Relaxed point defects in FeCo10B3 (Fm-3m)

Each is one defect in a periodic cell, named by the atoms that it adds and removes. Nearby atoms may have rearranged, and its site needn't be the most stable one. Unless it was free, the lattice is the bulk crystal's, which may come from another functional.

One interstitial Ar atom (ArB24Co80Fe8, net moment 141 μB), relaxed in r2SCAN with the lattice free:
113
Lattice="0 10.3906 0 -10.3906 0 0 0 0 10.3906" pbc="T T T"
Co -6.429 1.217 1.235
Co -3.953 1.217 1.235
Co -9.164 3.952 1.235
Co -1.218 3.952 1.235
Co -9.164 6.429 1.235
Co -1.218 6.429 1.235
Co -6.429 9.163 1.235
Co -3.953 9.163 1.235
Co -10.386 1.744 1.76
Co -5.191 3.342 1.845
Co -7.039 5.19 1.845
Co -3.343 5.19 1.845
Co -5.191 7.039 1.845
Co -10.386 8.637 1.76
Co -8.637 10.385 1.76
Co -1.745 10.385 1.76
B -10.386 5.19 2.306
B -5.191 10.385 2.306
Fe -7.76 2.621 2.566
Fe -2.622 2.621 2.566
Fe -7.76 7.759 2.566
Fe -2.622 7.759 2.566
B -5.191 5.19 2.895
B -10.386 10.385 2.915
Co -10.386 3.427 3.443
Co -10.386 6.953 3.443
Co -6.954 10.385 3.443
Co -3.428 10.385 3.443
Co -5.191 1.711 3.476
Co -8.67 5.19 3.476
Co -1.712 5.19 3.476
Co -5.191 8.669 3.476
Co -9.134 1.247 3.94
Co -1.248 1.247 3.94
Co -9.134 9.133 3.94
Co -1.248 9.133 3.94
Co -6.429 3.952 3.97
Co -3.953 3.952 3.97
Co -6.429 6.429 3.97
Co -3.953 6.429 3.97
Co -6.954 1.744 5.192
Co -3.428 1.744 5.192
B -10.386 2.272 5.192
B -5.191 2.881 5.192
Co -8.637 3.427 5.192
Co -1.745 3.427 5.192
B -7.5 5.19 5.192
B -2.882 5.19 5.192
Co -8.637 6.953 5.192
Co -1.745 6.953 5.192
B -5.191 7.499 5.192
B -10.386 8.109 5.192
Co -6.954 8.637 5.192
Co -3.428 8.637 5.192
B -8.109 10.385 5.192
B -2.273 10.385 5.192
Co -9.134 1.247 6.444
Co -1.248 1.247 6.444
Co -6.429 3.952 6.415
Co -3.953 3.952 6.415
Co -6.429 6.429 6.415
Co -3.953 6.429 6.415
Co -9.134 9.133 6.444
Co -1.248 9.133 6.444
Co -5.191 1.711 6.909
Co -10.386 3.427 6.941
Co -8.67 5.19 6.909
Co -1.712 5.19 6.909
Co -10.386 6.953 6.941
Co -5.191 8.669 6.909
Co -6.954 10.385 6.941
Co -3.428 10.385 6.941
B -5.191 5.19 7.49
B -10.386 10.385 7.469
Fe -7.76 2.621 7.818
Fe -2.622 2.621 7.818
Fe -7.76 7.759 7.818
Fe -2.622 7.759 7.818
B -10.386 5.19 8.079
B -5.191 10.385 8.079
Co -5.191 3.342 8.539
Co -7.039 5.19 8.539
Co -3.343 5.19 8.539
Co -5.191 7.039 8.539
Co -10.386 1.744 8.625
Co -10.386 8.637 8.625
Co -8.637 10.385 8.625
Co -1.745 10.385 8.625
Co -6.429 1.217 9.149
Co -3.953 1.217 9.149
Co -9.164 3.952 9.149
Co -1.218 3.952 9.149
Co -9.164 6.429 9.149
Co -1.218 6.429 9.149
Co -6.429 9.163 9.149
Co -3.953 9.163 9.149
Co -8.67 1.711 10.388
Co -1.712 1.711 10.388
B -5.191 2.293 10.388
B -10.386 2.881 10.388
Co -7.039 3.342 10.388
Co -3.343 3.342 10.388
B -8.088 5.19 10.388
Ar -5.191 5.19 10.388
B -2.293 5.19 10.388
Co -7.039 7.039 10.388
Co -3.343 7.039 10.388
B -10.386 7.499 10.388
B -5.191 8.088 10.388
Co -8.67 8.669 10.388
Co -1.712 8.669 10.388
B -7.5 10.385 10.388
B -2.882 10.385 10.388
